Relaxed structures: R-3m Bi2GeTe4(0001) on F-43m CdS(111)A

4 cells of Bi2GeTe4(0001) on 4 of CdS(111)A, with [11-20] along [10-1]; the film is strained by −4.3% and −4.3% in the plane and +4.8% along its normal. The learned potential PET-MAD placed the film on the substrate, for up to three pairs of terminations. DFT then relaxed up to 6 Å on each side of the interface, with the rest of the substrate held and the rest of the film rigid, and the same atoms of each slab alone.

The interface (16 Bi, 28 Cd, 8 Ge, 28 S and 32 Te atoms), relaxed in r2SCAN+rVV10:
112
Lattice="8.2902 0 0 -4.1451 7.1795 0 0 0 64" pbc="T T F"
Cd 2.065 1.183 6.567
S 2.071 5.982 7.378
S 4.054 2.338 7.536
S 0.082 2.341 7.551
S -2.074 6.072 7.555
Cd 6.213 3.579 8.183
Cd 2.073 3.782 8.486
Cd 0.167 7.077 8.493
Cd 3.974 7.077 8.496
S -2.073 3.59 10.797
S 2.073 3.593 10.996
S 0.003 7.178 11
S 4.143 7.176 11.002
Cd 2.072 1.197 11.779
Cd 6.218 1.197 11.779
Cd 0 4.786 11.779
Cd 4.145 4.786 11.779
S 2.072 1.197 14.317
S 6.218 1.197 14.317
S 0 4.786 14.317
S 4.145 4.786 14.317
Cd 0 2.393 15.163
Cd 4.145 2.393 15.163
Cd -2.073 5.983 15.163
Cd 2.072 5.983 15.163
S 0 2.393 17.702
S 4.145 2.393 17.702
S -2.073 5.983 17.702
S 2.072 5.983 17.702
Cd 0 0 18.548
Cd 4.145 0 18.548
Cd -2.073 3.59 18.548
Cd 2.072 3.59 18.548
S 0 0 21.086
S 4.145 0 21.086
S -2.073 3.59 21.086
S 2.072 3.59 21.086
Cd 2.072 1.197 21.932
Cd 6.218 1.197 21.932
Cd 0 4.786 21.932
Cd 4.145 4.786 21.932
S 2.082 1.201 24.459
S 6.233 1.199 24.458
S 0.008 4.79 24.501
S 4.156 4.795 24.458
Cd 4.16 2.398 25.246
Cd 0.014 2.367 25.349
Cd -2.085 6.003 25.348
Cd 2.108 6 25.344
S 4.168 2.404 27.819
S 0.023 2.188 27.888
S -2.246 6.107 27.888
S 2.281 6.1 27.883
Cd -1.918 3.68 28.066
Cd 1.964 3.675 28.066
Cd 0.02 7.036 28.065
Te 0.072 0.005 31.141
Te -1.992 3.596 31.248
Te 2.146 3.594 31.246
Te 0.076 7.179 31.248
Bi 2.098 1.185 33.033
Bi 6.316 1.189 33.037
Bi 4.21 4.839 33.035
Bi 0.065 4.797 33.087
Te 0.073 2.398 35.229
Te 4.217 2.398 35.229
Te -2.001 5.988 35.225
Te 2.147 5.988 35.228
Ge 0.056 0.013 36.939
Ge 4.201 0.013 36.939
Ge -2.017 3.603 36.939
Ge 2.128 3.603 36.939
Te 2.128 1.212 38.654
Te 6.273 1.212 38.654
Te 0.055 4.802 38.654
Te 4.2 4.802 38.654
Bi 0.056 2.408 40.837
Bi 4.201 2.408 40.837
Bi -2.016 5.998 40.837
Bi 2.129 5.998 40.837
Te 0.055 0.016 42.672
Te 4.2 0.016 42.672
Te -2.017 3.606 42.672
Te 2.128 3.606 42.672
Te 2.127 1.212 45.976
Te 6.272 1.212 45.976
Te 0.055 4.801 45.976
Te 4.2 4.801 45.976
Bi 0.055 2.408 47.811
Bi 4.201 2.408 47.811
Bi -2.017 5.997 47.811
Bi 2.128 5.997 47.811
Te 0.055 0.015 49.994
Te 4.2 0.015 49.994
Te -2.018 3.605 49.994
Te 2.127 3.605 49.994
Ge 2.128 1.209 51.707
Ge 6.273 1.209 51.707
Ge 0.056 4.799 51.707
Ge 4.201 4.799 51.707
Te 0.057 2.41 53.411
Te 4.202 2.41 53.411
Te -2.015 6 53.411
Te 2.13 6 53.411
Bi 0.061 0.016 55.599
Bi 4.206 0.016 55.599
Bi -2.012 3.606 55.599
Bi 2.133 3.606 55.599
Te 2.13 1.215 57.432
Te 6.276 1.215 57.432
Te 0.058 4.805 57.432
Te 4.203 4.805 57.432

The strained slab of R-3m Bi2GeTe4(0001) alone (16 Bi, 8 Ge and 32 Te atoms), relaxed in r2SCAN+rVV10:
56
Lattice="8.2902 0 0 -4.1451 7.1795 0 0 0 40.32" pbc="T T F"
Te 0.087 -0.001 7.057
Te -1.985 3.588 7.057
Te 2.16 3.589 7.058
Te 0.087 7.179 7.058
Bi 2.143 1.205 8.885
Bi 6.288 1.205 8.884
Bi 0.07 4.794 8.883
Bi 4.217 4.795 8.883
Te 0.087 2.391 11.062
Te 4.233 2.391 11.061
Te -1.984 5.98 11.061
Te 2.16 5.98 11.061
Ge 0.071 0.004 12.775
Ge 4.216 0.004 12.775
Ge -2.002 3.594 12.775
Ge 2.143 3.594 12.775
Te 2.143 1.204 14.489
Te 6.288 1.204 14.489
Te 0.07 4.793 14.489
Te 4.215 4.793 14.489
Bi 0.071 2.399 16.672
Bi 4.216 2.399 16.672
Bi -2.001 5.989 16.672
Bi 2.144 5.989 16.672
Te 0.07 0.007 18.507
Te 4.215 0.007 18.507
Te -2.002 3.597 18.507
Te 2.143 3.597 18.507
Te 2.142 1.203 21.811
Te 6.287 1.203 21.811
Te 0.07 4.793 21.811
Te 4.215 4.793 21.811
Bi 0.071 2.399 23.647
Bi 4.216 2.399 23.647
Bi -2.002 5.989 23.647
Bi 2.143 5.989 23.647
Te 0.07 0.007 25.83
Te 4.215 0.007 25.83
Te -2.003 3.596 25.83
Te 2.142 3.596 25.83
Ge 2.143 1.201 27.543
Ge 6.288 1.201 27.543
Ge 0.071 4.79 27.543
Ge 4.216 4.79 27.543
Te 0.072 2.402 29.246
Te 4.217 2.402 29.246
Te -2 5.991 29.246
Te 2.145 5.991 29.246
Bi 0.076 0.008 31.434
Bi 4.221 0.008 31.434
Bi -1.997 3.597 31.434
Bi 2.148 3.597 31.434
Te 2.146 1.206 33.267
Te 6.291 1.206 33.267
Te 0.073 4.796 33.267
Te 4.218 4.796 33.267

The interface (16 Bi, 28 Cd, 8 Ge, 28 S and 32 Te atoms), relaxed in r2SCAN+rVV10:
112
Lattice="8.2902 0 0 -4.1451 7.1795 0 0 0 64" pbc="T T F"
S 4.142 2.344 6.649
S 2.023 6.007 6.649
S -2.031 6.013 6.652
Cd 4.143 0.003 7.602
Cd 2.458 3.814 7.644
Cd 5.827 3.816 7.638
Cd 4.139 6.735 7.64
S -0.002 0.014 10.131
S -2.066 3.585 10.131
S 2.059 3.585 10.134
S 4.142 0 10.167
Cd 2.086 1.189 10.973
Cd 6.199 1.188 10.972
Cd -0.005 4.804 10.973
Cd 4.142 4.788 10.992
S 2.072 1.197 13.515
S 6.218 1.197 13.515
S 0 4.786 13.515
S 4.145 4.786 13.515
Cd 0 2.393 14.361
Cd 4.145 2.393 14.361
Cd -2.073 5.983 14.361
Cd 2.072 5.983 14.361
S 0 2.393 16.899
S 4.145 2.393 16.899
S -2.073 5.983 16.899
S 2.072 5.983 16.899
Cd 0 0 17.745
Cd 4.145 0 17.745
Cd -2.073 3.59 17.745
Cd 2.072 3.59 17.745
S 0 0 20.284
S 4.145 0 20.284
S -2.073 3.59 20.284
S 2.072 3.59 20.284
Cd 2.072 1.197 21.13
Cd 6.218 1.197 21.13
Cd 0 4.786 21.13
Cd 4.145 4.786 21.13
S 2.072 1.197 23.668
S 6.218 1.197 23.668
S 0 4.786 23.668
S 4.145 4.786 23.668
Cd -0.014 2.401 24.432
Cd 4.163 2.402 24.434
Cd -2.071 5.964 24.434
Cd 2.075 5.981 24.691
S -0.089 2.437 26.935
S 4.233 2.441 26.939
S -2.077 5.87 26.937
S 2.068 5.978 27.342
Cd 0.153 0.081 27.89
Cd 3.987 0.082 27.884
Cd 2.072 3.403 27.89
Cd 6.22 3.58 27.914
S 2.073 1.185 29.344
Te 6.214 3.57 30.933
Te 2.084 3.636 31.249
Te 4.093 7.115 31.247
Te 0.041 7.135 31.257
Bi -0.009 2.377 32.971
Bi 4.2 2.384 33.004
Bi -2.055 5.907 33.001
Bi 2.081 5.957 33.126
Te 2.069 1.177 35.014
Te 6.22 1.197 35.283
Te -0.016 4.754 35.282
Te 4.16 4.758 35.29
Ge -2.045 3.554 36.95
Ge 2.1 3.554 36.95
Ge -4.118 7.144 36.95
Ge 0.027 7.144 36.95
Te 0.024 2.359 38.664
Te 4.17 2.359 38.664
Te -2.048 5.948 38.664
Te 2.097 5.948 38.664
Bi 2.099 1.163 40.848
Bi 6.244 1.163 40.848
Bi 0.026 4.752 40.848
Bi 4.171 4.752 40.848
Te -2.048 3.555 42.682
Te 2.097 3.555 42.682
Te -4.121 7.145 42.682
Te 0.024 7.145 42.682
Te 0.025 2.358 45.987
Te 4.17 2.358 45.987
Te -2.048 5.948 45.987
Te 2.097 5.948 45.987
Bi 2.098 1.162 47.822
Bi 6.243 1.162 47.822
Bi 0.026 4.751 47.822
Bi 4.171 4.751 47.822
Te -2.048 3.554 50.005
Te 2.097 3.554 50.005
Te -4.121 7.144 50.005
Te 0.024 7.144 50.005
Ge 0.027 2.358 51.718
Ge 4.173 2.358 51.718
Ge -2.045 5.947 51.718
Ge 2.1 5.947 51.718
Te 2.097 1.165 53.422
Te 6.242 1.165 53.422
Te 0.024 4.754 53.422
Te 4.169 4.754 53.422
Bi -2.046 3.56 55.61
Bi 2.099 3.56 55.61
Bi -4.118 7.15 55.61
Bi 0.027 7.15 55.61
Te 0.024 2.362 57.443
Te 4.169 2.362 57.443
Te -2.049 5.952 57.443
Te 2.096 5.952 57.443
